Relaxed point defects in Al2BiSe4 (P4/nnc)

Each is one defect in a periodic cell, named by the atoms that it adds and removes. Nearby atoms may have rearranged, and its site needn't be the most stable one. Unless it was free, the lattice is the bulk crystal's, which may come from another functional.

One interstitial Bi atom (Al16Bi9Se32, charge +5), loosely relaxed in r2SCAN+rVV10:
57
Lattice="7.7935 7.7935 0 -7.7935 7.7935 0 0 0 12.4423" pbc="T T T"
Se 1.271 5.027 1.514
Se -2.635 6.518 1.479
Bi 0.006 7.916 1.533
Se 2.699 9.104 1.507
Se -1.239 10.495 1.479
Se -1.5 2.587 1.618
Se 5.131 6.333 1.582
Bi 7.675 7.694 1.624
Se -5.209 9.123 1.612
Se 1.439 12.999 1.63
Bi 3.419 3.729 3.046
Al -0.216 3.942 3.091
Al 3.792 7.683 3.076
Al -3.791 7.821 3.082
Al 0.131 11.638 3.104
Se 1.274 2.687 4.607
Se 2.597 6.293 4.642
Se -2.689 9.342 4.604
Se -1.306 12.892 4.645
Bi -3.886 3.889 4.712
Se -1.28 5.341 4.701
Se -5.081 6.561 4.708
Se 5.108 8.957 4.683
Se 1.284 10.29 4.71
Bi -0.062 15.43 4.786
Al 0.045 4.092 6.253
Al 3.807 7.656 6.262
Al -3.792 7.933 6.257
Al 0.027 11.615 6.255
Bi -3.84 11.712 7.002
Se -1.174 2.61 7.706
Se 1.266 13.039 7.743
Se 1.457 5.19 7.845
Se 5.176 6.394 7.789
Se -2.516 6.607 7.778
Se 2.584 9.025 7.78
Se -5.13 9.228 7.778
Se -1.373 10.44 7.826
Bi -3.846 3.907 7.858
Al -3.802 7.895 9.348
Al 0.086 3.875 9.361
Al 3.839 7.718 9.359
Al -0.015 11.747 9.353
Bi -7.762 7.787 9.908
Se -5.241 6.62 10.834
Bi 0.032 7.826 10.844
Se 5.298 8.976 10.83
Se 1.373 10.477 10.841
Se 1.231 2.408 10.91
Se -1.279 5.131 10.877
Se 2.625 6.397 10.931
Se -2.599 9.238 10.912
Se -1.187 13.166 10.913
Al -0.146 3.696 12.419
Al 3.94 7.721 12.406
Al -3.875 7.896 12.387
Al 0.168 11.814 12.41

One interstitial Bi atom (Al16Bi9Se32, charge -1, atomic moments summing to 1.4 μB), loosely relaxed in r2SCAN+rVV10:
57
Lattice="7.7935 7.7935 0 -7.7935 7.7935 0 0 0 12.4423" pbc="T T T"
Bi -3.894 11.621 0.014
Al 0.101 11.68 0.011
Se 1.268 5.141 1.512
Se -5.141 9.108 1.524
Se 2.634 9.12 1.536
Se -1.362 2.615 1.551
Se -2.658 6.428 1.561
Se 5.126 6.457 1.561
Bi -0.01 7.761 1.559
Se -1.233 10.431 1.561
Se 1.401 12.945 1.569
Bi 0.009 15.562 1.574
Al -0.033 3.879 3.095
Al -3.889 7.787 3.108
Al 3.867 7.799 3.104
Al 0.053 11.707 3.126
Bi 3.882 3.922 4.512
Se 1.252 2.566 4.636
Se -2.569 9.071 4.644
Se -1.257 5.232 4.662
Se -5.234 6.561 4.68
Se 2.538 6.557 4.666
Se 5.216 9.053 4.654
Se 1.262 10.35 4.696
Bi 3.886 11.696 4.652
Se -1.239 13.025 4.659
Al 0.015 3.9 6.2
Al -3.896 7.831 6.214
Al 3.899 7.789 6.214
Al -0.011 11.693 6.227
Se -1.257 2.558 7.733
Se -2.556 6.563 7.747
Bi -3.882 3.902 7.778
Se 1.243 5.232 7.769
Se 5.26 6.557 7.762
Se -5.221 9.072 7.783
Se 2.582 9.052 7.773
Se -1.248 10.359 7.79
Se 1.26 13.025 7.765
Bi 3.916 3.923 7.911
Al -0.046 3.914 9.302
Al -3.899 7.791 9.319
Al 3.929 7.798 9.324
Al 0.036 11.673 9.331
Se 1.241 2.639 10.868
Se -1.396 5.153 10.858
Se -5.132 6.43 10.864
Se 2.672 6.454 10.868
Bi -0.004 7.77 10.852
Se -2.65 9.113 10.906
Se 5.161 9.122 10.891
Se 1.366 10.409 10.874
Se -1.266 12.932 10.916
Bi 0.012 15.555 10.867
Al -0.096 3.887 12.416
Al -3.895 7.739 12.434
Al 3.899 7.795 12.435

One interstitial Bi atom (Al16Bi9Se32, charge -3), loosely relaxed in r2SCAN+rVV10:
57
Lattice="7.7935 7.7935 0 -7.7935 7.7935 0 0 0 12.4423" pbc="T T T"
Al 0.209 11.691 0.036
Al -0.089 4.265 0.124
Al 3.777 7.853 0.05
Al -3.95 8.016 0.079
Bi -0.137 6.85 1.281
Bi -3.378 10.985 1.412
Se -2.921 6.431 1.55
Se 4.909 6.382 1.544
Se -1.423 2.822 1.563
Bi 7.444 7.889 1.56
Se -5.557 8.921 1.62
Se 2.591 9.166 1.596
Se -0.723 10.176 1.62
Se 1.316 13.122 1.59
Se 1.838 4.68 1.811
Al 0.115 3.727 3.138
Al 3.79 7.816 3.099
Al -3.951 7.914 3.107
Al 0.161 11.758 3.157
Bi -3.923 11.639 4.486
Se 5.238 9.025 4.633
Se 1.223 2.339 4.747
Bi -3.806 3.931 4.655
Se -1.106 5.188 4.661
Se -5.21 6.546 4.701
Se 2.57 6.568 4.745
Se -2.559 9.031 4.71
Se -1.231 12.994 4.668
Se 1.368 10.438 4.761
Al 0.063 3.811 6.229
Al -3.941 7.839 6.25
Al 3.961 7.78 6.237
Al 0.036 11.738 6.266
Se -1.241 2.491 7.755
Bi -3.824 3.907 7.839
Se 1.259 5.162 7.79
Se -2.586 6.582 7.761
Se 5.277 6.577 7.844
Se -5.232 9.09 7.833
Se 2.614 9.064 7.765
Se -1.192 10.384 7.81
Se 1.294 13.053 7.83
Bi -3.834 11.703 7.943
Al -0.047 3.874 9.331
Al -3.914 7.812 9.36
Al 3.889 7.807 9.362
Al 0.057 11.691 9.384
Se -1.55 5.11 10.684
Bi -0.093 7.683 10.746
Bi -0.054 0.116 10.936
Se 2.619 6.465 10.882
Se -2.625 9.155 10.868
Se 5.065 9.176 10.932
Se 1.404 10.39 10.861
Se 1.212 2.781 11.026
Se -5.192 6.598 10.957
Se -1.236 12.919 10.993

One interstitial Bi atom (Al16Bi9Se32, charge -2, atomic moments summing to 0.7 μB), relaxed in r2SCAN+rVV10:
57
Lattice="7.7935 7.7935 0 -7.7935 7.7935 0 0 0 12.4423" pbc="T T T"
Al 3.78 7.857 0.045
Al 0.184 11.68 0.038
Al -0.111 4.292 0.098
Bi -0.256 6.915 1.32
Bi -3.487 11.405 1.397
Se -1.36 2.805 1.567
Se -2.987 6.261 1.571
Se 5.072 6.501 1.562
Bi 7.633 7.949 1.568
Se -5.208 9.071 1.56
Se 2.536 9.086 1.61
Se -0.874 10.237 1.609
Se 1.347 13.061 1.597
Se 1.788 4.828 1.683
Al 0.13 3.831 3.113
Al -3.985 7.745 3.149
Al 3.798 7.817 3.127
Al 0.139 11.725 3.157
Se -2.569 8.991 4.629
Bi -3.858 11.652 4.6
Se 1.281 2.442 4.695
Bi -3.83 3.905 4.671
Se -1.123 5.221 4.654
Se 5.231 9.035 4.651
Se -1.217 12.987 4.69
Se -5.279 6.529 4.756
Se 2.609 6.514 4.75
Se 1.35 10.393 4.752
Al 0.077 3.852 6.214
Al -3.933 7.847 6.241
Al 3.967 7.773 6.26
Al 0.026 11.683 6.279
Se -1.224 2.503 7.723
Bi -3.828 3.894 7.833
Se 1.262 5.189 7.798
Se -2.577 6.586 7.751
Se -5.225 9.095 7.827
Se 2.61 9.058 7.776
Se -1.218 10.349 7.831
Se 1.283 13.011 7.821
Se 5.284 6.573 7.863
Bi -3.848 11.711 8.001
Al -0.044 3.874 9.314
Al -3.922 7.793 9.346
Al 3.893 7.806 9.374
Al 0.044 11.668 9.389
Se -1.547 5.107 10.683
Se -5.24 6.467 10.844
Bi -0.095 7.687 10.795
Bi -0.071 0.138 10.932
Se 2.626 6.458 10.899
Se 5.063 9.191 10.942
Se 1.384 10.368 10.879
Se 1.206 2.777 11.011
Se -2.684 9.082 10.96
Se -1.238 12.923 10.988
Al -3.994 7.718 12.43

One interstitial Al atom (Al17Bi8Se32, charge +1), relaxed in r2SCAN+rVV10:
57
Lattice="7.7935 7.7935 0 -7.7935 7.7935 0 0 0 12.4423" pbc="T T T"
Se 1.332 5.141 1.535
Se -2.632 6.439 1.548
Se 5.139 6.464 1.535
Se -5.14 9.106 1.54
Se 2.638 9.14 1.55
Se -1.332 10.442 1.543
Se 1.345 12.942 1.549
Se -1.338 2.632 1.553
Bi -7.785 7.786 1.572
Bi -0.003 7.796 1.576
Al 0.004 3.867 3.124
Al -3.865 7.779 3.121
Al 3.87 7.794 3.119
Al 0.003 11.714 3.127
Bi -3.889 3.893 4.632
Bi -3.893 11.689 4.64
Se 1.265 2.54 4.668
Se -1.24 5.226 4.66
Se -5.224 6.54 4.66
Se 2.55 6.531 4.668
Se 5.234 9.036 4.656
Se -2.547 9.052 4.666
Se 1.248 10.349 4.659
Se -1.255 13.04 4.674
Al 0.01 3.888 6.214
Al -3.895 7.798 6.214
Al 3.899 7.787 6.213
Al -0.005 11.681 6.214
Se -1.238 2.554 7.77
Bi -3.893 3.893 7.799
Se 1.263 5.245 7.753
Se -2.564 6.541 7.767
Se 5.248 6.53 7.758
Se 2.566 9.037 7.772
Se -5.244 9.05 7.762
Se -1.257 10.331 7.76
Bi -3.891 11.687 7.792
Se 1.248 13.017 7.766
Al 0.004 3.922 9.301
Al -3.924 7.777 9.307
Al 3.928 7.792 9.308
Al 0.002 11.661 9.303
Se 1.337 2.65 10.887
Se -1.341 5.148 10.876
Se -5.156 6.437 10.881
Se 2.654 6.466 10.893
Bi -7.79 7.788 10.85
Bi -0.01 7.791 10.861
Se -2.652 9.108 10.886
Se 5.161 9.138 10.877
Se 1.342 10.426 10.876
Se -1.327 12.935 10.89
Al -0.041 3.889 12.434
Al 3.874 3.945 12.437
Al -3.894 7.741 12.435
Al 3.898 7.842 12.435
Al 0.041 11.684 12.436

One interstitial Al atom (Al17Bi8Se32, charge +3), loosely relaxed in r2SCAN+rVV10:
57
Lattice="7.7935 7.7935 0 -7.7935 7.7935 0 0 0 12.4423" pbc="T T T"
Se -2.641 6.248 1.437
Se 1.372 5.072 1.503
Se 5.154 6.468 1.509
Bi 0.064 7.566 1.537
Bi 7.612 7.784 1.538
Se 2.587 9.089 1.539
Se 1.286 12.976 1.498
Se -1.373 2.651 1.556
Se -4.993 9.079 1.594
Se -1.238 10.414 1.583
Al -3.351 10.423 2.746
Al 0.01 3.861 3.119
Al -3.83 7.45 3.095
Al 3.908 7.825 3.087
Al 0.058 11.79 3.169
Se -2.43 8.876 4.5
Se 2.523 6.531 4.618
Se 1.332 2.562 4.656
Se -1.208 5.205 4.684
Se -5.277 6.523 4.706
Se 5.214 9.019 4.688
Se 1.227 10.412 4.722
Bi 3.907 11.664 4.676
Se -1.257 13.136 4.656
Bi 3.835 4.144 4.934
Al 0.04 3.843 6.222
Al -3.908 7.842 6.188
Al 3.831 7.815 6.235
Al -0.023 11.811 6.236
Se -2.568 6.577 7.721
Se -1.374 10.47 7.734
Se -1.249 2.53 7.751
Bi -3.884 3.921 7.829
Se 1.333 5.18 7.784
Se 5.158 6.5 7.777
Se 2.511 9.076 7.769
Se -5.141 9.193 7.755
Se 1.258 13.077 7.804
Bi 3.918 3.98 8.512
Al -0.004 3.86 9.3
Al -3.899 7.805 9.298
Al 3.862 7.849 9.318
Al -0.003 11.699 9.301
Se -1.342 5.128 10.836
Bi 0.013 7.733 10.814
Bi 7.738 7.836 10.819
Se -1.424 12.952 10.823
Se 1.336 2.608 10.885
Se 2.666 6.429 10.861
Se -5.179 6.505 10.871
Se -2.598 9.122 10.87
Se 5.113 9.186 10.871
Se 1.277 10.438 10.893
Al -0.047 3.861 12.403
Al -3.79 7.716 12.375
Al 3.874 7.827 12.397
Al -0.038 11.782 12.354

One interstitial Al atom (Al17Bi8Se32, charge -1), relaxed in r2SCAN+rVV10:
57
Lattice="7.7935 7.7935 0 -7.7935 7.7935 0 0 0 12.4423" pbc="T T T"
Se -1.378 2.631 1.549
Se 1.281 5.145 1.537
Se -2.667 6.484 1.531
Bi 0.002 7.77 1.498
Se 2.67 9.063 1.502
Se -5.061 9.266 1.542
Se -1.281 10.463 1.509
Se 5.076 6.299 1.592
Se 1.377 12.965 1.57
Bi -0.006 15.572 1.581
Al -0.037 3.864 3.108
Al 3.862 7.732 3.1
Al -3.851 7.86 3.103
Al 0.008 11.72 3.11
Bi 3.855 3.933 4.528
Se 1.237 2.539 4.64
Bi -3.896 3.901 4.631
Se -5.201 6.588 4.647
Se 5.211 9.026 4.634
Se -1.253 5.223 4.674
Se 2.513 6.557 4.689
Se -2.542 9.1 4.669
Se 1.249 10.354 4.656
Se -1.257 13.021 4.669
Al 0.022 3.879 6.214
Al 3.902 7.781 6.216
Al -3.894 7.855 6.214
Al -0.017 11.674 6.216
Se 5.29 6.555 7.74
Se -1.244 2.557 7.773
Bi -3.892 3.9 7.801
Se 1.261 5.227 7.761
Se -2.588 6.59 7.783
Se 2.592 9.026 7.798
Se -5.25 9.102 7.755
Se -1.232 10.334 7.788
Se 1.26 13.015 7.756
Bi -3.851 11.726 7.904
Al -0.007 3.927 9.318
Al 3.942 7.728 9.33
Al -3.941 7.863 9.323
Al 0.041 11.658 9.322
Se 2.736 6.287 10.836
Se 1.284 2.669 10.921
Se -1.376 5.169 10.858
Se -5.125 6.484 10.894
Bi 0.01 7.778 10.854
Se 5.132 9.063 10.927
Se -2.741 9.277 10.881
Se 1.38 10.424 10.881
Se -1.278 12.94 10.893
Bi 0.002 15.562 10.923
Al -0.098 3.909 12.435
Al 3.899 7.648 12.435
Al -3.894 7.85 12.432
Al -3.907 11.47 12.418
Al 0.099 11.702 12.437

One interstitial Al atom (Al17Bi8Se32, charge +2, atomic moments summing to 0.4 μB), loosely relaxed in r2SCAN+rVV10:
57
Lattice="7.7935 7.7935 0 -7.7935 7.7935 0 0 0 12.4423" pbc="T T T"
Al 3.483 4.833 0.188
Se 1.306 5.148 1.5
Se -2.618 6.431 1.539
Se 5.008 6.429 1.489
Se -5.161 9.061 1.545
Se 1.386 12.895 1.546
Se -1.29 2.58 1.551
Bi -7.649 7.749 1.556
Bi -0.097 7.915 1.57
Se 2.614 9.213 1.582
Se -1.364 10.47 1.553
Al -3.87 7.732 3.136
Al 3.76 7.785 3.141
Al 0.03 11.692 3.141
Al 0.038 3.762 3.151
Se -1.197 5.18 4.622
Se 5.223 8.967 4.621
Bi 3.918 11.641 4.633
Se 1.306 2.483 4.693
Se -5.214 6.49 4.669
Se 2.511 6.488 4.693
Se -2.539 9.02 4.656
Se 1.259 10.325 4.678
Bi -3.862 11.657 4.653
Se -1.239 13.031 4.663
Al 0.044 3.873 6.213
Al 3.907 7.735 6.214
Al -3.881 7.765 6.211
Al 0.006 11.679 6.218
Se 5.298 6.482 7.737
Se -1.214 2.531 7.754
Se 1.281 5.237 7.756
Se -2.535 6.508 7.752
Se -5.232 9.015 7.761
Se 2.607 8.981 7.807
Se -1.248 10.317 7.755
Bi -3.883 11.643 7.794
Bi 3.927 11.651 7.789
Se 1.269 13.002 7.768
Al 0.016 3.908 9.291
Al -3.902 7.736 9.286
Al 4.054 7.781 9.285
Al -0.004 11.666 9.294
Bi -7.705 7.767 10.841
Bi -0.159 7.84 10.849
Se 1.394 2.685 10.884
Se -1.368 5.117 10.858
Se -5.132 6.389 10.868
Se 2.666 6.517 10.926
Se -2.683 9.118 10.879
Se 5.214 9.169 10.856
Se 1.3 10.394 10.873
Se -1.312 12.961 10.894
Al -0.068 3.845 12.389
Al -3.896 7.715 12.423
Al 3.889 8.016 12.433
Al 0.03 11.682 12.432

One interstitial Se atom (Al16Bi8Se33, charge +2), loosely relaxed in r2SCAN+rVV10:
57
Lattice="7.7935 7.7935 0 -7.7935 7.7935 0 0 0 12.4423" pbc="T T T"
Se 3.617 4.304 1.289
Se -1.284 2.613 1.515
Se 1.336 5.102 1.521
Se 4.897 6.355 1.519
Se -2.598 6.472 1.512
Bi -7.655 7.759 1.459
Bi -0.087 8.001 1.499
Se -5.192 9.022 1.507
Se 2.641 9.188 1.526
Se -1.312 10.513 1.502
Se 1.416 12.933 1.522
Al -3.854 7.735 3.129
Al 0.053 11.754 3.131
Al 0.021 3.73 3.177
Al 3.699 7.809 3.177
Se -1.199 5.176 4.619
Se -2.538 9.048 4.63
Se 5.215 8.973 4.598
Se 1.256 10.353 4.64
Bi 3.921 11.663 4.61
Se 1.307 2.467 4.7
Se -5.199 6.509 4.657
Se 2.472 6.502 4.716
Se -1.242 13.058 4.652
Bi -3.866 11.674 4.784
Al 0.035 3.858 6.218
Al -3.866 7.789 6.207
Al 3.895 7.763 6.217
Al 0.002 11.692 6.205
Se 1.269 5.228 7.745
Se -2.507 6.54 7.737
Se -5.221 9.027 7.75
Se 2.58 9.061 7.744
Se 1.27 13.038 7.728
Se -1.243 2.534 7.753
Bi -3.869 3.896 7.763
Se 5.242 6.523 7.763
Se -1.236 10.344 7.755
Bi -3.884 11.672 7.904
Al 0.004 3.906 9.28
Al -3.875 7.771 9.276
Al 3.912 7.799 9.29
Al 0.022 11.7 9.276
Bi -7.734 7.766 10.74
Se 1.382 2.635 10.817
Se -5.123 6.396 10.823
Se 2.58 6.484 10.825
Bi -0.045 7.859 10.776
Se 1.371 10.434 10.831
Se -1.322 5.152 10.869
Se 5.18 9.103 10.884
Se -2.686 9.155 10.863
Se -1.3 12.961 10.87
Al -0.022 3.797 12.318
Al 3.766 7.863 12.331
Al -3.867 7.719 12.35
Al 0.094 11.733 12.363

One interstitial Se atom (Al16Bi8Se33, charge +4), loosely relaxed in r2SCAN+rVV10:
57
Lattice="7.7935 7.7935 0 -7.7935 7.7935 0 0 0 12.4423" pbc="T T T"
Se -5.239 8.952 1.34
Se -1.361 2.646 1.372
Se 1.429 5.087 1.536
Se 5.111 6.347 1.502
Se -2.607 6.37 1.462
Bi 0.079 7.776 1.505
Se 2.674 9.102 1.511
Se -1.345 10.344 1.482
Se 1.301 12.905 1.523
Bi -0.07 15.483 1.455
Al -0.103 3.895 2.948
Al -4.017 7.621 2.907
Al 3.999 7.792 3.048
Al -0.03 11.6 3.043
Se -4.477 10.951 3.849
Se 1.146 2.347 4.501
Se 5.356 9.177 4.508
Se -2.877 9.251 4.451
Bi -3.89 3.94 4.572
Se -1.149 5.25 4.613
Se -5.276 6.568 4.649
Se 1.251 10.343 4.646
Se -1.142 13.153 4.608
Se 2.729 6.648 4.776
Bi 4.388 4.784 6.068
Al 0.091 3.91 6.166
Al -3.961 7.84 6.183
Al 4.057 8.118 6.2
Al 0.078 11.747 6.177
Se -2.47 6.631 7.584
Se -1.218 2.588 7.652
Bi -3.855 3.955 7.727
Se 1.542 5.023 7.742
Se 5.466 6.833 7.703
Se 2.584 9.158 7.749
Se -1.418 10.517 7.667
Se -5.31 8.998 7.846
Se 1.286 13.043 7.756
Al -0.016 3.889 9.231
Al -3.909 7.541 9.251
Al 3.934 7.871 9.26
Al 0.003 11.66 9.252
Bi -4.197 11.063 9.353
Se 1.281 2.551 10.813
Se -1.262 5.174 10.788
Se -5.127 6.21 10.792
Se 2.695 6.449 10.789
Bi 0.169 7.772 10.766
Se -2.7 9.005 10.784
Se 1.363 10.427 10.812
Bi -0.08 15.35 10.762
Se 5.219 9.094 10.86
Se -1.392 12.84 10.853
Al -3.957 7.583 12.338
Al 0.035 3.964 12.399
Al 3.947 7.766 12.414
Al 0.017 11.607 12.407

One interstitial Se atom (Al16Bi8Se33, charge -2), loosely relaxed in r2SCAN+rVV10:
57
Lattice="7.7935 7.7935 0 -7.7935 7.7935 0 0 0 12.4423" pbc="T T T"
Al -3.921 7.705 0.001
Se 1.19 5.189 1.516
Se 5.195 6.59 1.499
Se -5.2 9 1.522
Se -1.179 10.389 1.513
Se -1.387 2.634 1.559
Se -2.639 6.424 1.554
Bi -7.787 7.787 1.566
Bi 0.005 7.789 1.579
Se 2.638 9.168 1.561
Se 1.395 12.95 1.562
Se -3.875 11.691 1.913
Al -0.054 3.902 3.101
Al -3.904 7.754 3.098
Al 3.91 7.825 3.09
Al 0.047 11.69 3.103
Bi 3.882 3.894 4.465
Se 1.18 2.533 4.634
Se 2.55 6.595 4.635
Se -2.541 8.989 4.635
Se -1.189 13.05 4.635
Se -1.263 5.242 4.692
Se -5.237 6.536 4.691
Se 5.239 9.056 4.678
Se 1.259 10.348 4.691
Bi 3.888 11.692 4.651
Al 0.019 3.89 6.213
Al -3.89 7.821 6.217
Al 3.901 7.772 6.21
Al -0.025 11.695 6.214
Se -1.255 2.561 7.765
Se 1.239 5.224 7.787
Se -2.571 6.54 7.768
Se 5.233 6.561 7.794
Se -5.22 9.044 7.793
Se 2.566 9.047 7.759
Se -1.239 10.357 7.788
Bi 3.895 11.686 7.806
Se 1.253 13.021 7.763
Bi 3.901 3.902 7.972
Al -0.014 3.906 9.326
Al -3.905 7.786 9.335
Al 3.904 7.809 9.33
Al 0.016 11.676 9.326
Se 5.158 9.193 10.847
Se 1.4 10.415 10.841
Se 1.28 2.662 10.92
Se -1.389 5.162 10.85
Se -5.163 6.413 10.856
Se 2.667 6.509 10.924
Bi -0.001 7.792 10.876
Bi 7.785 7.792 10.868
Se -2.667 9.089 10.926
Se -1.275 12.91 10.93
Al -0.108 3.911 12.44
Al 3.918 7.902 12.438
Al 0.126 11.664 12.44

One interstitial Se atom (Al16Bi8Se33, charge +3, atomic moments summing to 0.6 μB), loosely relaxed in r2SCAN+rVV10:
57
Lattice="7.7935 7.7935 0 -7.7935 7.7935 0 0 0 12.4423" pbc="T T T"
Se -1.352 2.668 1.371
Se -2.617 6.34 1.405
Se -5.187 8.968 1.389
Se 1.409 5.125 1.531
Se 5.118 6.399 1.501
Bi 7.741 7.749 1.466
Bi 0.031 7.762 1.471
Se 2.632 9.112 1.521
Se -1.363 10.382 1.47
Se 1.291 12.93 1.526
Al -3.883 7.655 2.946
Al -0.088 3.913 2.975
Al -0.054 11.632 3.039
Al 3.958 7.802 3.051
Se -4.334 10.628 4.03
Se 0.968 2.353 4.515
Se -2.426 8.994 4.46
Se 5.278 9.174 4.532
Bi -3.913 3.971 4.577
Se -1.196 5.282 4.619
Se 1.228 10.384 4.65
Se -1.156 13.185 4.603
Se -5.216 6.632 4.667
Se 2.685 6.598 4.742
Bi 4.32 4.689 5.93
Al 0.03 3.877 6.147
Al -3.732 7.808 6.138
Al 4.006 8.058 6.21
Al 0.046 11.785 6.178
Se -1.266 2.585 7.683
Se 1.517 5.005 7.717
Se -2.435 6.539 7.677
Se 5.401 6.803 7.723
Se -5.182 9.012 7.739
Se 2.531 9.129 7.745
Se -1.416 10.517 7.682
Bi -3.892 3.928 7.763
Se 1.259 13.074 7.754
Al -0.019 3.887 9.224
Al -3.908 7.556 9.241
Al 3.917 7.875 9.258
Bi -4.156 11.091 9.264
Al -0.01 11.695 9.257
Se 1.309 2.566 10.793
Se -1.255 5.173 10.789
Se -5.169 6.262 10.781
Se 2.673 6.468 10.803
Bi 0.143 7.781 10.761
Se -2.709 9.023 10.779
Se 1.341 10.448 10.811
Bi -0.109 15.417 10.765
Se 5.172 9.132 10.867
Se -1.398 12.879 10.855
Al -3.976 7.607 12.335
Al 0.054 3.972 12.393
Al 3.918 7.796 12.422
Al 0.006 11.638 12.41

One interstitial Se atom (Al16Bi8Se33, charge +1, atomic moments summing to 0.7 μB), loosely relaxed in r2SCAN+rVV10:
57
Lattice="7.7935 7.7935 0 -7.7935 7.7935 0 0 0 12.4423" pbc="T T T"
Se 3.396 4.412 1.367
Se -1.378 2.559 1.521
Se 1.122 5.097 1.513
Se -2.545 6.467 1.515
Se 5.201 6.518 1.503
Bi -7.695 7.752 1.508
Bi -0.028 8.015 1.535
Se -5.12 9.034 1.514
Se 2.694 9.171 1.526
Se -1.343 10.501 1.501
Se 1.398 12.915 1.522
Al -3.833 7.744 3.104
Al 3.893 7.815 3.113
Al 0.031 11.724 3.107
Al -0.089 3.72 3.172
Se -5.206 6.521 4.635
Se 2.572 6.517 4.625
Se -2.524 9.027 4.646
Se 1.236 10.329 4.633
Bi 3.888 11.66 4.632
Se -1.243 13.039 4.648
Se 1.278 2.494 4.666
Se -1.251 5.176 4.65
Se 5.25 9.028 4.66
Bi -3.866 11.672 4.7
Al 0.026 3.861 6.213
Al -3.882 7.783 6.198
Al 3.903 7.764 6.203
Al -0.004 11.672 6.197
Se -1.238 2.531 7.749
Se 1.264 5.228 7.739
Se -2.539 6.519 7.73
Se 2.564 9.033 7.737
Se 1.266 13.018 7.725
Se 5.242 6.524 7.754
Se -5.22 9.025 7.753
Se -1.241 10.335 7.754
Bi 3.909 11.672 7.779
Bi -3.884 11.677 7.859
Al 0.003 3.9 9.28
Al -3.873 7.767 9.286
Al 3.91 7.792 9.292
Al 0.015 11.687 9.28
Se -1.366 5.147 10.825
Se -5.111 6.412 10.85
Bi -7.74 7.761 10.785
Bi 0.002 7.835 10.811
Se 5.194 9.134 10.829
Se 1.364 10.431 10.842
Se 1.344 2.64 10.853
Se 2.645 6.489 10.875
Se -2.643 9.132 10.85
Se -1.309 12.946 10.856
Al -0.142 3.763 12.312
Al -3.839 7.74 12.381
Al 3.903 7.859 12.369
Al 0.06 11.719 12.378

One interstitial Se atom (Al16Bi8Se33, charge -1, atomic moments summing to 0.6 μB), loosely relaxed in r2SCAN+rVV10:
57
Lattice="7.7935 7.7935 0 -7.7935 7.7935 0 0 0 12.4423" pbc="T T T"
Al -3.89 7.823 0.001
Se 1.117 5.18 1.51
Se -2.655 6.486 1.547
Se 2.668 9.097 1.545
Se -1.118 10.39 1.508
Se -1.423 2.603 1.562
Se 5.173 6.439 1.556
Bi -7.783 7.8 1.558
Bi 0.011 7.793 1.574
Se -5.147 9.157 1.557
Se 1.421 12.977 1.567
Se 3.918 3.931 1.677
Al -0.099 3.896 3.101
Al -3.896 7.803 3.111
Al 3.907 7.781 3.112
Al 0.083 11.693 3.101
Se 1.214 2.574 4.629
Bi 3.886 3.895 4.562
Bi 3.886 11.696 4.642
Se -1.233 13.006 4.632
Se -1.278 5.246 4.697
Se 2.56 6.545 4.656
Se -5.234 6.56 4.678
Se -2.553 9.047 4.654
Se 5.23 9.041 4.676
Se 1.267 10.342 4.694
Al 0.009 3.901 6.22
Al -3.904 7.832 6.226
Al 3.907 7.766 6.226
Al -0.021 11.68 6.221
Se -1.26 2.56 7.762
Se 1.238 5.231 7.784
Se 5.245 6.543 7.791
Se -2.577 6.554 7.767
Se 2.572 9.033 7.771
Se -5.236 9.055 7.797
Se -1.242 10.35 7.79
Bi 3.89 11.693 7.818
Se 1.246 13.029 7.758
Bi 3.898 3.902 7.91
Al -0.027 3.911 9.324
Al -3.895 7.812 9.34
Al 3.898 7.773 9.337
Al 0.025 11.675 9.326
Se -1.414 5.172 10.838
Se 1.42 10.412 10.833
Se 1.259 2.667 10.923
Se 2.649 6.43 10.897
Se -5.14 6.476 10.901
Bi 0.005 7.79 10.895
Se -2.634 9.148 10.898
Se 5.145 9.112 10.896
Se -1.26 12.911 10.933
Bi 0 15.583 10.878
Al -0.164 3.894 12.428
Al 3.901 7.763 12.438
Al 0.17 11.682 12.43

Bi in place of one Al atom (Al15Bi9Se32, charge +2), loosely relaxed in r2SCAN+rVV10:
56
Lattice="7.7935 7.7935 0 -7.7935 7.7935 0 0 0 12.4423" pbc="T T T"
Al -0.004 3.881 0.026
Se -2.592 6.363 1.286
Se -5.204 9.235 1.326
Se 5.131 6.434 1.538
Bi 7.68 7.765 1.51
Se 2.659 9.147 1.536
Se -1.316 10.417 1.544
Se 1.329 12.965 1.541
Se -1.359 2.648 1.571
Se 1.352 5.13 1.562
Bi 0.113 7.817 1.569
Al -0.005 3.899 3.123
Bi -3.919 7.756 3.107
Al 3.903 7.797 3.102
Al 0.003 11.695 3.099
Se 1.269 2.584 4.682
Bi 3.869 4.011 4.656
Se -1.278 5.237 4.667
Se 2.547 6.562 4.669
Se 5.254 9.039 4.669
Se 1.242 10.33 4.65
Bi 3.919 11.578 4.698
Se -1.234 13.049 4.655
Se -5.364 6.478 4.926
Se -2.486 9.085 4.892
Al 0.001 3.92 6.231
Al 3.898 7.804 6.234
Al 0 11.682 6.19
Al -3.912 7.794 6.386
Se -1.267 10.351 7.734
Se 1.266 13.016 7.726
Se -1.231 2.564 7.791
Bi 3.892 3.952 7.829
Se 1.243 5.272 7.784
Se -2.54 6.516 7.825
Se 5.244 6.552 7.771
Se 2.546 9.044 7.773
Se -5.269 9.076 7.832
Bi 3.911 11.636 7.849
Al 0.016 3.922 9.339
Al -3.9 7.796 9.331
Al 3.887 7.79 9.329
Al -0.014 11.696 9.307
Se -5.178 6.432 10.837
Bi 0.045 7.799 10.835
Bi 7.736 7.781 10.807
Se -2.622 9.168 10.83
Se 1.345 10.447 10.849
Se 1.325 2.62 10.914
Se -1.332 5.152 10.934
Se 2.647 6.436 10.887
Se 5.138 9.139 10.882
Se -1.352 12.93 10.873
Al -3.907 7.813 12.273
Al 3.895 7.788 12.418
Al 0.009 11.682 12.423
